Relaxed crystal structures

TiFe5Si4 (R-3m), relaxed in r2SCAN:
{"group": "R-3m", "cell": {"a": 3.907, "c": 23.98}, "sites": [["Ti", "3a", 0, 0, 0], ["Fe", "3b", 0, 0, 0.5], ["Fe", "6c", 0, 0, 0.1025], ["Fe", "6c", 0, 0, 0.2975], ["Si", "6c", 0, 0, 0.1992], ["Si", "6c", 0, 0, 0.4006]]}

VFe5AlSi3 (R3m), relaxed in r2SCAN:
{"group": "R3m", "cell": {"a": 3.904, "c": 24.01}, "sites": [["V", "3a", 0, 0, 0], ["Fe", "3a", 0, 0, 0.0985], ["Al", "3a", 0, 0, 0.1992], ["Fe", "3a", 0, 0, 0.3015], ["Si", "3a", 0, 0, 0.4002], ["Fe", "3a", 0, 0, 0.4976], ["Si", "3a", 0, 0, 0.5985], ["Fe", "3a", 0, 0, 0.7004], ["Si", "3a", 0, 0, 0.8021], ["Fe", "3a", 0, 0, 0.9012]]}

Fe4CoAlSi4 (R3m), relaxed in r2SCAN:
{"group": "R3m", "cell": {"a": 3.879, "c": 23.78}, "sites": [["Al", "3a", 0, 0, 0], ["Fe", "3a", 0, 0, 0.1016], ["Si", "3a", 0, 0, 0.1985], ["Co", "3a", 0, 0, 0.297], ["Si", "3a", 0, 0, 0.3995], ["Fe", "3a", 0, 0, 0.5003], ["Si", "3a", 0, 0, 0.5998], ["Fe", "3a", 0, 0, 0.7013], ["Si", "3a", 0, 0, 0.7997], ["Fe", "3a", 0, 0, 0.898]]}

Fe4CoAlSi4 (R3m), relaxed in PBEsol:
{"group": "R3m", "cell": {"a": 3.882, "c": 23.794}, "sites": [["Al", "3a", 0, 0, 0], ["Fe", "3a", 0, 0, 0.1016], ["Si", "3a", 0, 0, 0.1986], ["Co", "3a", 0, 0, 0.2969], ["Si", "3a", 0, 0, 0.3994], ["Fe", "3a", 0, 0, 0.5004], ["Si", "3a", 0, 0, 0.6], ["Fe", "3a", 0, 0, 0.7015], ["Si", "3a", 0, 0, 0.7998], ["Fe", "3a", 0, 0, 0.8979]]}

Fe4CoAlSi4 (P4mm), relaxed in r2SCAN:
{"group": "P4mm", "cell": {"a": 2.747, "c": 13.742}, "sites": [["Fe", "1a", 0, 0, 0], ["Fe", "1a", 0, 0, 0.1965], ["Co", "1a", 0, 0, 0.39], ["Fe", "1a", 0, 0, 0.6084], ["Fe", "1a", 0, 0, 0.8037], ["Al", "1b", 0.5, 0.5, 0.5016], ["Si", "1b", 0.5, 0.5, 0.0976], ["Si", "1b", 0.5, 0.5, 0.2966], ["Si", "1b", 0.5, 0.5, 0.7001], ["Si", "1b", 0.5, 0.5, 0.8993]]}

Fe4RhAlSi4 (P4mm), relaxed in r2SCAN:
{"group": "P4mm", "cell": {"a": 2.773, "c": 14.118}, "sites": [["Fe", "1a", 0, 0, 0], ["Fe", "1a", 0, 0, 0.193], ["Rh", "1a", 0, 0, 0.3934], ["Fe", "1a", 0, 0, 0.6188], ["Fe", "1a", 0, 0, 0.8092], ["Al", "1b", 0.5, 0.5, 0.5156], ["Si", "1b", 0.5, 0.5, 0.0938], ["Si", "1b", 0.5, 0.5, 0.287], ["Si", "1b", 0.5, 0.5, 0.7087], ["Si", "1b", 0.5, 0.5, 0.9017]]}

TiFe4Co2Al2Si3 (P-3m1), relaxed in r2SCAN:
{"group": "P-3m1", "cell": {"a": 3.939, "c": 9.676}, "sites": [["Ti", "1a", 0, 0, 0], ["Si", "1b", 0, 0, 0.5], ["Co", "2c", 0, 0, 0.252], ["Si", "2d", "1/3", "2/3", 0.1685], ["Fe", "2d", "1/3", "2/3", 0.4159], ["Al", "2d", "1/3", "2/3", 0.6635], ["Fe", "2d", "1/3", "2/3", 0.9147]]}

Fe4RuSi5 (R-3m), relaxed in PBEsol:
{"group": "R-3m", "cell": {"a": 3.901, "c": 24.34}, "sites": [["Ru", "3a", 0, 0, 0], ["Si", "3b", 0, 0, 0.5], ["Si", "6c", 0, 0, 0.1027], ["Si", "6c", 0, 0, 0.2951], ["Fe", "6c", 0, 0, 0.1988], ["Fe", "6c", 0, 0, 0.4026]]}

Fe4RuSi5 (P4/mmm), relaxed in r2SCAN:
{"group": "P4/mmm", "cell": {"a": 2.774, "c": 13.827}, "sites": [["Ru", "1a", 0, 0, 0], ["Fe", "2g", 0, 0, 0.2065], ["Fe", "2g", 0, 0, 0.4022], ["Si", "1d", 0.5, 0.5, 0.5], ["Si", "2h", 0.5, 0.5, 0.1093], ["Si", "2h", 0.5, 0.5, 0.3045]]}

Fe4RuSi5 (R-3m), relaxed in r2SCAN:
{"group": "R-3m", "cell": {"a": 3.905, "c": 48.394}, "sites": [["Si", "3a", 0, 0, 0], ["Si", "3b", 0, 0, 0.5], ["Fe", "6c", 0, 0, 0.0535], ["Si", "6c", 0, 0, 0.102], ["Fe", "6c", 0, 0, 0.1505], ["Si", "6c", 0, 0, 0.1988], ["Fe", "6c", 0, 0, 0.2472], ["Si", "6c", 0, 0, 0.295], ["Ru", "6c", 0, 0, 0.3519], ["Si", "6c", 0, 0, 0.4032], ["Fe", "6c", 0, 0, 0.4517]]}

Fe4RuSi5 (Pmma), relaxed in PBEsol:
{"group": "Pmma", "cell": {"a": 3.929, "b": 2.783, "c": 19.523}, "sites": [["Ru", "2e", 0.25, 0, 0.054], ["Fe", "2e", 0.25, 0, 0.2566], ["Fe", "2e", 0.25, 0, 0.4513], ["Fe", "2e", 0.25, 0, 0.6463], ["Fe", "2e", 0.25, 0, 0.8418], ["Si", "2f", 0.25, 0.5, 0.1597], ["Si", "2f", 0.25, 0.5, 0.354], ["Si", "2f", 0.25, 0.5, 0.5488], ["Si", "2f", 0.25, 0.5, 0.744], ["Si", "2f", 0.25, 0.5, 0.9423]]}

TiFe8Ru2Si9 (R-3m), relaxed in PBEsol:
{"group": "R-3m", "cell": {"a": 3.931, "c": 48.638}, "sites": [["Si", "3a", 0, 0, 0], ["Ti", "3b", 0, 0, 0.5], ["Fe", "6c", 0, 0, 0.0523], ["Si", "6c", 0, 0, 0.1007], ["Fe", "6c", 0, 0, 0.1489], ["Si", "6c", 0, 0, 0.1992], ["Fe", "6c", 0, 0, 0.2483], ["Si", "6c", 0, 0, 0.2958], ["Ru", "6c", 0, 0, 0.3514], ["Si", "6c", 0, 0, 0.4022], ["Fe", "6c", 0, 0, 0.4496]]}

Fe7Ru2Si9 (P-3m1), relaxed in r2SCAN:
{"group": "P-3m1", "cell": {"a": 3.91, "c": 14.556}, "sites": [["Si", "1a", 0, 0, 0], ["Ru", "2d", "1/3", "2/3", 0.0616], ["Si", "2d", "1/3", "2/3", 0.873], ["Fe", "2c", 0, 0, 0.1774], ["Si", "2d", "1/3", "2/3", 0.232], ["Fe", "2d", "1/3", "2/3", 0.7139], ["Si", "2c", 0, 0, 0.3387], ["Fe", "2d", "1/3", "2/3", 0.3929], ["Si", "2d", "1/3", "2/3", 0.5533], ["Fe", "1b", 0, 0, 0.5]]}
